Relaxed point defects in MgTbAlTe4 (Pnma)

Each is one defect in a periodic cell, named by the atoms that it adds and removes. Nearby atoms may have rearranged, and its site needn't be the most stable one. Unless it was free, the lattice is the bulk crystal's, which may come from another functional.

Tb in place of one Te atom (Al8Mg8Tb9Te31, charge +3), relaxed in r2SCAN+rVV10:
56
Lattice="0 8.6323 -7.0152 0 8.6323 7.0152 14.938 0 0" pbc="T T T"
Mg 14.843 8.849 -6.808
Te 2.518 8.639 -5.546
Te 13.528 6.724 -5.394
Te 9.756 8.661 -5.392
Te 6.3 10.783 -5.218
Te 6.174 6.464 -5.09
Te 13.917 10.803 -4.952
Al 1.847 10.785 -3.971
Tb 11.075 10.791 -3.741
Mg 7.394 8.637 -3.57
Mg 7.53 4.361 -3.538
Tb 3.57 6.653 -3.47
Al 13.599 6.802 -2.799
Te 8.595 10.788 -1.974
Tb 14.597 10.79 -1.955
Te 0.961 13.847 -1.954
Te 5.031 4.437 -1.887
Te 8.509 6.522 -1.888
Te 0.966 7.707 -1.928
Te 12.699 4.513 -1.825
Te 5.033 8.613 -1.717
Te 12.188 8.742 -1.72
Te 12.184 12.839 -1.72
Te 5.02 12.961 -1.712
Te 1.181 2.175 -1.561
Al 6.195 6.44 -0.653
Al 6.187 15.127 -0.649
Tb 3.982 2.151 -0.16
Tb 10.929 6.457 -0.114
Tb 10.934 15.124 -0.116
Mg 14.854 4.137 0.197
Tb 4.156 10.778 0.162
Al 8.598 2.162 0.548
Al 8.823 10.79 0.599
Mg 0.146 8.225 0.698
Mg 0.191 13.396 0.687
Te 14.001 10.814 1.387
Te 2.525 4.297 1.473
Te 9.748 4.291 1.634
Te 13.52 6.235 1.622
Te 10 12.868 1.748
Te 9.998 8.711 1.751
Te 6.182 6.483 1.923
Te 2.586 8.743 1.896
Te 6.504 10.785 1.862
Te 2.621 12.844 1.886
Al 1.294 10.805 2.896
Mg 7.38 4.3 3.454
Tb 3.578 6.294 3.53
Mg 7.535 8.582 3.486
Tb 11.451 10.789 3.48
Al 13.595 6.142 4.216
Te 8.793 10.789 5.001
Te 8.503 6.416 5.133
Te 5.027 8.502 5.126
Te 12.724 8.441 5.188

Tb in place of one Te atom (Al8Mg8Tb9Te31, charge +5), loosely relaxed in r2SCAN+rVV10:
56
Lattice="0 8.6323 -7.0152 0 8.6323 7.0152 14.938 0 0" pbc="T T T"
Te 9.975 8.683 -5.305
Te 2.664 8.817 -5.248
Te 6.207 6.634 -5.021
Al 1.035 10.783 -4.289
Tb 11.397 10.786 -3.476
Tb 3.562 6.435 -3.396
Mg 7.801 8.398 -3.403
Tb 4.001 10.796 -3.295
Al 13.748 6.489 -2.915
Te 8.597 10.801 -2.138
Te 12.41 4.436 -1.932
Te 5.132 4.371 -1.771
Te 8.647 6.338 -1.772
Te 12.634 8.606 -1.813
Te 12.61 12.971 -1.797
Te 0.995 2.153 -1.651
Te 1.419 10.79 -1.671
Te 1.104 15.127 -1.658
Te 1.116 6.443 -1.648
Te 5.096 8.552 -1.586
Te 5.08 13.032 -1.579
Al 6.35 6.357 -0.566
Al 6.343 15.226 -0.573
Tb 3.623 2.166 -0.415
Mg 14.702 4.324 -0.172
Tb 11.198 6.551 -0.081
Tb 11.197 15.039 -0.059
Mg 0.033 8.566 0.005
Mg 0.033 13.002 0
Al 9.514 2.147 0.311
Tb 3.939 10.79 0.41
Al 8.677 10.796 0.491
Te 13.745 2.15 1.525
Te 13.78 6.421 1.539
Te 13.855 10.786 1.48
Te 13.789 15.152 1.535
Te 9.873 8.717 1.582
Te 9.858 12.873 1.594
Te 10.007 4.252 1.689
Te 2.648 4.137 1.772
Te 2.392 8.656 1.798
Te 2.394 12.915 1.812
Te 6.461 10.793 1.9
Te 6.216 6.318 2.002
Al 1.155 10.781 2.784
Tb 11.379 10.796 3.275
Mg 7.56 8.555 3.395
Mg 7.547 13.037 3.392
Mg 7.86 4.575 3.58
Tb 3.565 6.513 3.624
Al 13.729 6.452 4.104
Te 8.728 10.795 4.956
Te 12.395 8.509 5.089
Te 5.124 8.587 5.241
Te 8.648 6.621 5.251
Mg 14.697 8.616 6.831

Tb in place of one Te atom (Al8Mg8Tb9Te31, charge -1), loosely relaxed in r2SCAN+rVV10:
56
Lattice="0 8.6323 -7.0152 0 8.6323 7.0152 14.938 0 0" pbc="T T T"
Te 10.001 8.764 -5.439
Te 2.866 8.888 -5.21
Te 6.21 6.332 -5.107
Al 1.347 10.793 -4.133
Mg 7.695 8.516 -3.864
Tb 5.268 10.789 -3.807
Tb 11.221 10.793 -3.627
Tb 3.512 6.479 -3.523
Mg 7.593 4.234 -3.439
Al 13.698 6.528 -2.875
Te 8.509 10.79 -2.066
Te 8.653 6.555 -1.915
Te 12.51 4.412 -1.82
Te 5.077 4.556 -1.799
Te 12.49 8.589 -1.765
Te 12.483 12.992 -1.763
Te 8.568 2.16 -1.69
Te 4.934 8.537 -1.683
Te 4.933 13.042 -1.679
Te 1.093 6.501 -1.648
Te 1.097 15.071 -1.645
Te 1.398 2.157 -1.481
Te 1.292 10.792 -1.542
Al 6.388 6.544 -0.658
Al 6.383 15.041 -0.657
Tb 4.343 2.155 -0.217
Mg 14.861 4.243 -0.113
Tb 11.067 6.441 0.037
Mg 14.837 8.693 0.023
Mg 14.836 12.884 0.027
Tb 11.072 15.149 0.032
Tb 3.9 10.781 0.187
Al 8.723 10.795 0.545
Al 7.288 2.168 1.292
Te 13.79 15.159 1.549
Te 9.991 4.183 1.574
Te 13.79 6.418 1.551
Te 13.957 2.154 1.719
Te 9.917 8.731 1.73
Te 9.923 12.854 1.729
Te 2.863 4.063 1.792
Te 2.356 8.722 1.814
Te 6.416 10.797 1.835
Te 13.749 10.787 1.787
Te 2.365 12.848 1.816
Te 6.215 6.62 1.907
Al 1.145 10.784 2.952
Mg 7.693 4.437 3.162
Tb 3.521 6.457 3.493
Mg 7.589 8.723 3.577
Tb 11.098 10.791 3.644
Al 13.701 6.418 4.143
Te 8.649 6.402 5.107
Te 5.071 8.395 5.208
Te 12.521 8.54 5.191
Mg 14.869 8.7 6.902

Tb in place of one Te atom (Al8Mg8Tb9Te31, charge -3), loosely relaxed in r2SCAN+rVV10:
56
Lattice="0 8.6323 -7.0152 0 8.6323 7.0152 14.938 0 0" pbc="T T T"
Te 9.888 8.744 -5.386
Te 2.654 8.782 -5.206
Te 6.268 6.349 -5.14
Al 1.237 10.789 -4.193
Mg 7.509 8.657 -3.71
Tb 11.231 10.795 -3.686
Tb 4.77 10.774 -3.616
Tb 3.646 6.42 -3.523
Al 13.743 6.55 -2.915
Te 8.667 6.544 -1.952
Te 8.703 10.793 -1.972
Te 5.138 4.367 -1.869
Te 12.581 4.414 -1.87
Te 12.533 8.587 -1.791
Te 12.513 13.015 -1.783
Te 1.151 6.49 -1.712
Te 5.009 8.419 -1.652
Te 5.006 13.146 -1.664
Te 1.149 15.088 -1.709
Te 1.325 10.797 -1.612
Te 1.404 2.157 -1.545
Al 6.402 6.337 -0.697
Al 6.401 15.217 -0.694
Mg 14.936 4.268 -0.142
Tb 4.213 2.153 -0.037
Tb 11.071 6.369 -0.008
Mg 14.93 8.672 -0.026
Tb 4.021 10.784 -0.01
Mg 14.913 12.92 -0.024
Tb 11.044 15.251 -0.009
Al 8.839 10.798 0.584
Al 6.742 2.105 1.45
Te 13.807 6.43 1.505
Te 13.785 15.165 1.505
Te 13.881 2.165 1.619
Te 9.95 4.259 1.654
Te 2.451 8.744 1.741
Te 10.013 8.692 1.681
Te 13.83 10.793 1.679
Te 2.448 12.848 1.728
Te 10.023 12.901 1.673
Te 2.667 4.156 1.81
Te 6.493 10.788 1.763
Te 6.273 6.579 1.871
Al 1.229 10.798 2.871
Mg 7.516 4.258 3.243
Tb 3.642 6.52 3.488
Mg 7.694 8.749 3.518
Tb 11.232 10.796 3.52
Mg 7.694 12.83 3.504
Al 13.739 6.408 4.103
Te 8.657 6.389 5.056
Te 12.585 8.548 5.148
Te 8.796 10.797 5.141
Te 5.138 8.558 5.159
Mg 0.002 8.682 6.88

Tb in place of one Te atom (Al8Mg8Tb9Te31, charge +2, atomic moments summing to 0.5 μB), relaxed in r2SCAN+rVV10:
56
Lattice="0 8.6323 -7.0152 0 8.6323 7.0152 14.938 0 0" pbc="T T T"
Mg 14.844 8.837 -6.774
Te 2.539 8.647 -5.526
Te 13.532 6.689 -5.385
Te 9.817 8.693 -5.386
Te 6.326 10.792 -5.23
Te 6.192 6.488 -5.105
Te 14.01 10.787 -4.884
Al 1.962 10.776 -3.889
Tb 11.196 10.794 -3.692
Mg 7.445 8.643 -3.571
Tb 3.594 6.658 -3.466
Al 13.617 6.77 -2.786
Te 8.638 10.791 -2.001
Te 5.025 4.438 -1.878
Te 8.521 6.456 -1.928
Te 0.994 7.646 -1.911
Te 0.99 13.929 -1.911
Te 12.676 4.492 -1.808
Tb 14.766 10.79 -1.82
Te 5.082 8.615 -1.72
Te 12.262 8.733 -1.677
Te 12.257 12.856 -1.68
Te 5.088 12.969 -1.717
Te 1.185 2.16 -1.527
Al 6.221 6.44 -0.666
Al 6.222 15.142 -0.664
Tb 3.68 10.792 -0.159
Tb 3.987 2.158 -0.142
Tb 10.918 6.484 -0.109
Tb 10.916 15.108 -0.112
Mg 14.832 4.108 0.239
Al 8.625 2.166 0.539
Al 8.653 10.795 0.588
Mg 0.226 8.24 0.716
Mg 0.209 13.342 0.714
Te 2.531 4.289 1.493
Te 13.983 10.79 1.455
Te 9.813 4.267 1.632
Te 13.537 6.265 1.627
Te 9.914 8.733 1.717
Te 6.276 10.794 1.698
Te 9.924 12.85 1.714
Te 6.185 6.458 1.909
Te 2.622 12.84 1.941
Te 2.632 8.747 1.952
Al 1.294 10.791 2.927
Mg 7.446 4.309 3.447
Mg 7.406 8.668 3.382
Mg 7.422 12.915 3.382
Tb 3.587 6.277 3.542
Tb 11.393 10.788 3.459
Al 13.618 6.179 4.226
Te 8.73 10.79 4.977
Te 8.519 6.499 5.084
Te 5.011 8.502 5.139
Te 12.693 8.458 5.203

Tb in place of one Te atom (Al8Mg8Tb9Te31, charge +4, atomic moments summing to 0.6 μB), loosely relaxed in r2SCAN+rVV10:
56
Lattice="0 8.6323 -7.0152 0 8.6323 7.0152 14.938 0 0" pbc="T T T"
Te 9.955 8.686 -5.297
Te 2.522 8.753 -5.205
Te 6.207 6.647 -5.046
Al 1.007 10.783 -4.252
Tb 11.417 10.788 -3.482
Tb 3.571 6.433 -3.404
Mg 7.772 8.39 -3.382
Tb 4.061 10.793 -3.348
Al 13.754 6.499 -2.911
Te 8.619 10.793 -2.132
Te 12.435 4.432 -1.922
Te 5.112 4.324 -1.777
Te 8.649 6.306 -1.795
Te 12.625 8.604 -1.79
Te 12.604 12.975 -1.781
Te 1.362 10.793 -1.677
Te 1.109 15.129 -1.655
Te 1.1 2.157 -1.602
Te 1.118 6.447 -1.646
Te 5.13 8.512 -1.612
Te 5.134 13.066 -1.61
Al 6.341 6.311 -0.6
Al 6.337 15.275 -0.606
Tb 3.689 2.161 -0.193
Mg 14.747 4.32 -0.16
Tb 11.182 6.536 -0.08
Tb 11.186 15.054 -0.065
Mg 0.074 8.576 0.027
Mg 0.068 13 0.018
Tb 3.909 10.787 0.202
Al 9.506 2.151 0.313
Al 8.653 10.795 0.501
Te 13.727 2.154 1.508
Te 13.759 6.429 1.536
Te 13.902 10.789 1.538
Te 13.771 15.154 1.534
Te 9.872 8.72 1.583
Te 9.857 12.873 1.589
Te 9.964 4.253 1.704
Te 2.515 4.194 1.81
Te 2.44 8.67 1.79
Te 2.436 12.903 1.785
Te 6.412 10.79 1.851
Te 6.211 6.304 1.973
Al 1.234 10.785 2.82
Tb 11.395 10.799 3.27
Mg 7.517 8.574 3.369
Mg 7.506 13.012 3.366
Mg 7.798 4.568 3.62
Tb 3.574 6.502 3.615
Al 13.739 6.446 4.106
Te 8.739 10.795 4.949
Te 12.424 8.518 5.093
Te 8.653 6.646 5.226
Te 5.097 8.624 5.229
Mg 14.744 8.627 6.843

Tb in place of one Te atom (Al8Mg8Tb9Te31, charge -2, atomic moments summing to 0.6 μB), loosely relaxed in r2SCAN+rVV10:
56
Lattice="0 8.6323 -7.0152 0 8.6323 7.0152 14.938 0 0" pbc="T T T"
Te 9.878 8.775 -5.418
Te 2.709 8.815 -5.227
Te 6.255 6.336 -5.127
Al 1.262 10.79 -4.187
Mg 7.555 8.616 -3.724
Tb 4.872 10.773 -3.693
Tb 11.236 10.797 -3.685
Tb 3.611 6.435 -3.533
Al 13.74 6.547 -2.917
Te 8.679 10.79 -1.988
Te 5.144 4.437 -1.855
Te 12.563 4.42 -1.872
Te 8.671 6.548 -1.944
Te 12.531 8.59 -1.8
Te 12.507 13.015 -1.786
Te 1.147 6.498 -1.707
Te 4.993 8.459 -1.656
Te 4.99 13.105 -1.667
Te 1.143 15.082 -1.702
Te 1.342 10.796 -1.604
Te 1.385 2.158 -1.539
Al 6.418 6.406 -0.673
Al 6.414 15.153 -0.676
Mg 14.902 4.272 -0.151
Tb 4.242 2.149 -0.138
Tb 11.084 6.391 -0.007
Mg 14.905 8.679 -0.032
Mg 14.885 12.914 -0.031
Tb 11.048 15.24 -0.004
Tb 3.994 10.785 0.071
Al 8.821 10.799 0.572
Al 6.865 2.081 1.432
Te 13.815 6.431 1.507
Te 13.787 15.165 1.505
Te 13.905 2.165 1.631
Te 9.978 4.258 1.638
Te 9.996 8.705 1.684
Te 13.811 10.795 1.686
Te 10.004 12.892 1.677
Te 2.723 4.122 1.781
Te 2.427 8.739 1.762
Te 6.485 10.786 1.782
Te 2.423 12.843 1.752
Te 6.258 6.59 1.889
Al 1.193 10.792 2.884
Mg 7.576 4.29 3.217
Tb 3.608 6.496 3.48
Mg 7.694 8.739 3.536
Tb 11.195 10.798 3.547
Mg 7.694 12.842 3.522
Al 13.734 6.409 4.102
Te 8.66 6.381 5.062
Te 12.567 8.545 5.143
Te 5.136 8.494 5.163
Te 8.753 10.799 5.188
Mg 14.907 8.68 6.869

Tb in place of one Te atom (Al8Mg8Tb9Te31, charge -4, atomic moments summing to 0.6 μB), loosely relaxed in r2SCAN+rVV10:
56
Lattice="0 8.6323 -7.0152 0 8.6323 7.0152 14.938 0 0" pbc="T T T"
Te 9.939 8.726 -5.349
Te 2.585 8.769 -5.253
Te 6.305 6.348 -5.103
Al 1.211 10.79 -4.219
Mg 7.505 8.688 -3.73
Tb 11.257 10.793 -3.662
Tb 3.671 6.5 -3.551
Tb 4.693 10.771 -3.637
Al 13.757 6.548 -2.914
Te 8.693 6.535 -1.956
Te 8.734 10.785 -1.954
Te 12.588 4.417 -1.86
Te 5.088 4.421 -1.844
Te 12.554 8.586 -1.776
Te 12.536 13.014 -1.773
Te 1.163 6.488 -1.72
Te 5.053 8.44 -1.661
Te 5.048 13.13 -1.675
Te 1.161 15.091 -1.722
Te 1.389 2.16 -1.575
Te 1.298 10.794 -1.633
Al 6.426 6.359 -0.678
Al 6.42 15.202 -0.673
Tb 4.193 2.155 -0.06
Mg 0.025 4.277 -0.133
Tb 3.986 10.787 -0.058
Tb 11.055 6.372 -0.011
Mg 0.024 8.659 -0.013
Mg 0.011 12.934 -0.014
Tb 11.043 15.236 -0.011
Al 8.809 10.794 0.607
Al 6.69 2.122 1.447
Te 13.8 6.434 1.503
Te 13.782 15.159 1.506
Te 13.854 2.164 1.598
Te 9.977 4.264 1.687
Te 2.468 8.739 1.727
Te 10.002 8.693 1.694
Te 13.835 10.795 1.676
Te 2.467 12.859 1.715
Te 10.011 12.892 1.684
Te 2.608 4.168 1.766
Te 6.455 10.786 1.77
Te 6.301 6.576 1.91
Al 1.251 10.802 2.84
Mg 7.51 4.232 3.248
Tb 3.667 6.457 3.457
Mg 7.646 8.745 3.537
Tb 11.236 10.794 3.526
Mg 7.65 12.829 3.529
Al 13.754 6.408 4.101
Te 8.682 6.398 5.064
Te 8.783 10.794 5.139
Te 5.092 8.515 5.184
Te 12.594 8.543 5.157
Mg 0.033 8.674 6.887

Mg in place of one Te atom (Al8Mg9Tb8Te31, charge +4), relaxed in r2SCAN+rVV10:
56
Lattice="0 8.6323 -7.0152 0 8.6323 7.0152 14.938 0 0" pbc="T T T"
Te 9.91 8.688 -5.267
Te 2.674 8.85 -5.141
Te 6.201 6.59 -5.028
Al 1.044 10.789 -4.225
Tb 11.405 10.788 -3.469
Tb 3.564 6.432 -3.385
Mg 7.678 8.427 -3.345
Mg 3.803 10.803 -3.258
Al 13.733 6.504 -2.89
Te 8.634 10.788 -2.086
Te 12.416 4.432 -1.896
Te 8.638 6.352 -1.77
Te 12.591 8.594 -1.762
Te 12.587 12.981 -1.761
Te 5.129 4.377 -1.725
Te 5.101 8.597 -1.691
Te 5.104 12.979 -1.69
Te 1.07 2.155 -1.612
Te 1.105 6.438 -1.633
Te 1.363 10.792 -1.627
Te 1.104 15.143 -1.636
Al 6.327 6.422 -0.579
Al 6.325 15.169 -0.584
Tb 3.668 2.165 -0.281
Mg 14.722 4.315 -0.147
Tb 11.163 6.516 -0.032
Mg 0.061 8.592 0.016
Mg 0.064 12.987 0.012
Tb 11.167 15.062 -0.029
Al 9.49 2.155 0.345
Tb 3.948 10.786 0.255
Al 8.657 10.787 0.533
Te 13.75 2.152 1.545
Te 13.882 10.791 1.549
Te 13.779 6.432 1.556
Te 9.871 8.713 1.622
Te 9.854 12.87 1.62
Te 13.783 15.149 1.553
Te 9.909 4.253 1.744
Te 2.443 8.677 1.796
Te 2.444 12.897 1.795
Te 2.648 4.116 1.861
Te 6.419 10.79 1.899
Te 6.202 6.358 1.99
Al 1.219 10.785 2.811
Tb 11.381 10.799 3.294
Mg 7.526 8.563 3.417
Mg 7.521 13.019 3.419
Tb 3.569 6.507 3.63
Mg 7.685 4.522 3.671
Al 13.728 6.444 4.127
Te 8.73 10.789 4.98
Te 12.404 8.514 5.114
Te 8.638 6.6 5.243
Te 5.118 8.578 5.286
Mg 14.71 8.632 6.854

Mg in place of one Te atom (Al8Mg9Tb8Te31, charge -2), loosely relaxed in r2SCAN+rVV10:
56
Lattice="0 8.6323 -7.0152 0 8.6323 7.0152 14.938 0 0" pbc="T T T"
Te 9.874 8.795 -5.464
Te 2.598 8.746 -5.256
Te 6.154 6.283 -5.092
Al 1.326 10.788 -4.169
Mg 7.599 8.393 -3.825
Tb 11.289 10.789 -3.692
Mg 5.907 10.804 -3.498
Tb 3.548 6.432 -3.44
Al 13.68 6.491 -2.89
Te 8.605 10.79 -2.1
Te 8.573 6.49 -1.88
Te 12.544 4.369 -1.795
Te 12.447 8.558 -1.806
Te 12.437 13.017 -1.803
Te 5.037 4.359 -1.678
Te 1.073 6.51 -1.667
Te 4.94 8.533 -1.694
Te 4.932 13.048 -1.691
Te 1.069 15.055 -1.666
Te 1.228 10.785 -1.572
Te 1.49 2.154 -1.489
Al 6.258 6.448 -0.662
Al 6.267 15.124 -0.664
Mg 0.129 0.061 -0.045
Mg 0.128 4.25 -0.043
Tb 11.048 6.409 -0.026
Mg 14.861 8.653 -0.008
Mg 14.866 12.919 -0.007
Tb 11.057 15.175 -0.022
Tb 3.822 10.789 0.086
Al 8.686 10.794 0.528
Tb 4.713 2.159 0.566
Al 7.705 2.175 0.861
Te 9.858 4.146 1.543
Te 13.712 6.433 1.537
Te 13.725 15.144 1.535
Te 9.893 8.715 1.643
Te 9.893 12.871 1.646
Te 13.913 2.157 1.68
Te 13.8 10.792 1.691
Te 2.597 4.203 1.765
Te 2.359 8.726 1.796
Te 6.367 10.794 1.751
Te 2.371 12.851 1.805
Te 6.142 6.674 1.922
Al 1.168 10.788 2.981
Mg 7.593 4.57 3.184
Tb 11.256 10.79 3.478
Tb 3.543 6.524 3.578
Mg 7.499 8.754 3.553
Mg 7.5 12.832 3.553
Al 13.674 6.451 4.127
Te 8.581 6.461 5.132
Te 8.73 10.793 5.113
Te 12.549 8.578 5.216
Te 5.045 8.584 5.345

Mg in place of one Te atom (Al8Mg9Tb8Te31, charge -4), loosely relaxed in r2SCAN+rVV10:
56
Lattice="0 8.6323 -7.0152 0 8.6323 7.0152 14.938 0 0" pbc="T T T"
Mg 0.199 8.865 -6.746
Te 9.84 8.722 -5.24
Te 6.329 10.786 -5.169
Te 6.233 6.479 -5.01
Al 2.185 9.12 -4.673
Tb 11.479 10.833 -3.67
Tb 3.516 6.768 -3.479
Mg 7.416 8.678 -3.452
Mg 7.401 12.937 -3.478
Mg 7.286 4.284 -3.41
Al 13.72 6.541 -2.888
Te 8.758 10.834 -1.955
Te 12.48 4.449 -1.803
Te 8.512 6.476 -1.801
Te 12.459 8.591 -1.776
Te 12.484 13.069 -1.76
Te 1.242 2.176 -1.678
Te 4.919 4.425 -1.691
Te 1.261 10.778 -1.695
Te 1.047 15.177 -1.691
Te 1.049 6.423 -1.607
Te 5.091 8.657 -1.623
Te 5.033 13.031 -1.649
Al 6.147 6.462 -0.607
Al 6.279 15.113 -0.592
Tb 11.021 6.478 -0.06
Mg 0.085 8.745 -0.095
Mg 0.115 12.871 -0.098
Tb 11.067 15.133 0.022
Mg 0.09 4.296 0.119
Tb 3.623 10.823 0.075
Tb 3.647 2.107 0.23
Mg 3.024 16.069 0.442
Al 8.628 10.829 0.628
Al 8.656 2.195 0.67
Te 13.645 6.575 1.543
Te 13.695 15.14 1.541
Te 13.679 2.283 1.557
Te 9.887 8.761 1.72
Te 13.858 10.834 1.662
Te 2.441 13.106 1.731
Te 2.413 4.286 1.814
Te 9.832 4.301 1.767
Te 2.408 8.609 1.771
Te 6.307 10.788 1.85
Te 9.828 12.898 1.76
Te 6.235 6.495 2.001
Al 1.337 10.861 2.76
Tb 11.403 10.84 3.449
Tb 3.53 6.365 3.489
Mg 7.453 8.653 3.512
Al 13.615 6.541 4.121
Te 8.718 10.804 5.085
Te 8.588 6.497 5.188
Te 4.99 8.535 5.335
Te 12.449 8.602 5.265

Mg in place of one Te atom (Al8Mg9Tb8Te31, charge +3, atomic moments summing to 0.3 μB), relaxed in r2SCAN+rVV10:
56
Lattice="0 8.6323 -7.0152 0 8.6323 7.0152 14.938 0 0" pbc="T T T"
Te 13.596 6.657 -5.401
Te 2.481 8.687 -5.3
Te 9.821 8.672 -5.339
Te 6.367 10.791 -5.202
Te 13.822 10.792 -5.235
Te 6.242 6.437 -5.061
Al 1.36 10.792 -4.275
Tb 11.106 10.789 -3.669
Mg 7.599 4.366 -3.454
Mg 7.413 8.643 -3.546
Tb 3.642 6.501 -3.44
Al 13.726 6.534 -2.836
Mg 14.269 10.811 -2.198
Te 8.646 10.792 -1.932
Te 12.553 4.432 -1.771
Te 8.561 6.555 -1.846
Te 12.5 8.649 -1.775
Te 12.472 12.942 -1.786
Te 5.097 4.409 -1.749
Te 1.115 6.647 -1.661
Te 5.017 8.604 -1.734
Te 5.004 12.974 -1.735
Te 1.112 14.927 -1.667
Te 1.232 2.155 -1.569
Al 6.239 6.502 -0.619
Al 6.23 15.071 -0.62
Tb 10.991 6.476 -0.055
Tb 10.99 15.115 -0.059
Tb 3.961 2.158 -0.04
Mg 0.058 4.347 -0.045
Tb 4.235 10.784 0.214
Mg 0.078 8.308 0.418
Mg 0.122 13.294 0.447
Al 8.673 2.168 0.574
Al 8.822 10.793 0.642
Te 14.01 10.807 1.443
Te 13.596 6.294 1.616
Te 2.477 4.264 1.707
Te 9.827 4.284 1.684
Te 2.541 8.729 1.754
Te 10.005 8.708 1.755
Te 2.573 12.843 1.776
Te 10.004 12.877 1.751
Te 6.242 6.516 1.955
Te 6.535 10.792 1.958
Al 1.322 10.788 2.865
Tb 11.483 10.794 3.433
Mg 7.409 4.304 3.471
Tb 3.641 6.452 3.563
Mg 7.598 8.587 3.566
Al 13.718 6.419 4.181
Te 8.845 10.794 5.03
Te 8.554 6.391 5.171
Te 12.565 8.528 5.249
Te 5.091 8.539 5.265
Mg 0.066 8.599 6.973

Mg in place of one Te atom (Al8Mg9Tb8Te31, charge -1, atomic moments summing to 0.3 μB), loosely relaxed in r2SCAN+rVV10:
56
Lattice="0 8.6323 -7.0152 0 8.6323 7.0152 14.938 0 0" pbc="T T T"
Te 9.72 8.836 -5.487
Te 2.57 8.739 -5.258
Te 6.18 6.421 -5.056
Al 1.309 10.788 -4.168
Tb 11.273 10.793 -3.723
Mg 7.701 8.379 -3.589
Mg 5.67 10.799 -3.621
Tb 3.523 6.448 -3.457
Al 13.673 6.495 -2.865
Te 8.599 10.791 -2.09
Te 12.56 4.354 -1.779
Te 8.61 6.401 -1.824
Te 12.396 8.55 -1.804
Te 12.399 13.026 -1.804
Te 5.043 4.383 -1.742
Te 1.071 6.523 -1.653
Te 5.006 8.52 -1.695
Te 4.998 13.061 -1.686
Te 1.071 15.056 -1.651
Te 1.222 10.789 -1.574
Te 1.547 2.157 -1.458
Al 6.282 6.413 -0.631
Al 6.288 15.16 -0.633
Mg 0.115 0.059 -0.04
Mg 0.117 4.253 -0.038
Tb 11.08 6.384 0.019
Mg 14.852 8.66 -0.005
Mg 14.854 12.921 -0.004
Tb 11.077 15.198 0.016
Tb 3.834 10.787 0.063
Tb 4.556 2.161 0.389
Al 8.686 10.789 0.539
Al 7.752 2.172 0.612
Te 9.72 4.115 1.536
Te 13.732 6.428 1.563
Te 9.892 8.709 1.648
Te 9.901 12.866 1.643
Te 13.732 15.149 1.559
Te 13.894 2.154 1.679
Te 6.363 10.793 1.748
Te 13.861 10.793 1.726
Te 2.575 4.209 1.767
Te 2.396 8.717 1.785
Te 2.399 12.863 1.786
Te 6.165 6.531 1.958
Al 1.254 10.79 2.986
Mg 7.689 4.572 3.422
Mg 7.492 8.719 3.49
Tb 11.304 10.789 3.456
Mg 7.498 12.865 3.487
Tb 3.52 6.505 3.563
Al 13.675 6.452 4.153
Te 8.742 10.791 5.009
Te 8.615 6.546 5.185
Te 12.562 8.592 5.235
Te 5.045 8.562 5.281

Mg in place of one Te atom (Al8Mg9Tb8Te31, charge -3, atomic moments summing to 0.4 μB), loosely relaxed in r2SCAN+rVV10:
56
Lattice="0 8.6323 -7.0152 0 8.6323 7.0152 14.938 0 0" pbc="T T T"
Mg 0.194 8.888 -6.743
Te 9.834 8.72 -5.244
Te 6.32 10.795 -5.167
Te 6.227 6.483 -5.014
Al 2.256 9.23 -4.612
Tb 11.466 10.829 -3.662
Tb 3.51 6.671 -3.463
Mg 7.419 8.685 -3.45
Mg 7.415 12.941 -3.482
Mg 7.321 4.291 -3.417
Al 13.697 6.521 -2.896
Te 8.749 10.837 -1.95
Te 12.477 4.437 -1.792
Te 8.516 6.478 -1.799
Te 12.456 8.578 -1.789
Te 12.48 13.072 -1.765
Te 4.945 4.41 -1.685
Te 1.292 10.75 -1.747
Te 5.03 13.042 -1.662
Te 1.062 15.16 -1.704
Te 1.211 2.195 -1.644
Te 1.041 6.432 -1.624
Te 5.074 8.613 -1.64
Al 6.168 6.455 -0.594
Al 6.271 15.116 -0.59
Tb 11.026 6.482 -0.052
Mg 0.084 8.751 -0.107
Mg 0.104 12.849 -0.147
Tb 3.67 10.801 0.028
Tb 11.068 15.153 0.009
Mg 0.056 4.306 0.14
Tb 3.639 2.129 0.226
Mg 2.968 16.034 0.446
Al 8.641 10.838 0.632
Al 8.65 2.189 0.67
Te 13.658 6.581 1.548
Te 13.741 15.149 1.533
Te 13.697 2.273 1.592
Te 13.83 10.834 1.628
Te 9.892 8.761 1.721
Te 2.439 13.012 1.743
Te 2.412 4.324 1.79
Te 9.828 4.295 1.759
Te 2.392 8.678 1.8
Te 6.315 10.798 1.841
Te 9.854 12.905 1.76
Te 6.242 6.509 2.007
Al 1.251 10.853 2.807
Tb 3.538 6.376 3.472
Mg 7.472 8.667 3.502
Tb 11.389 10.831 3.461
Al 13.619 6.538 4.124
Te 8.709 10.803 5.086
Te 8.58 6.505 5.198
Te 12.478 8.609 5.268
Te 4.956 8.534 5.359
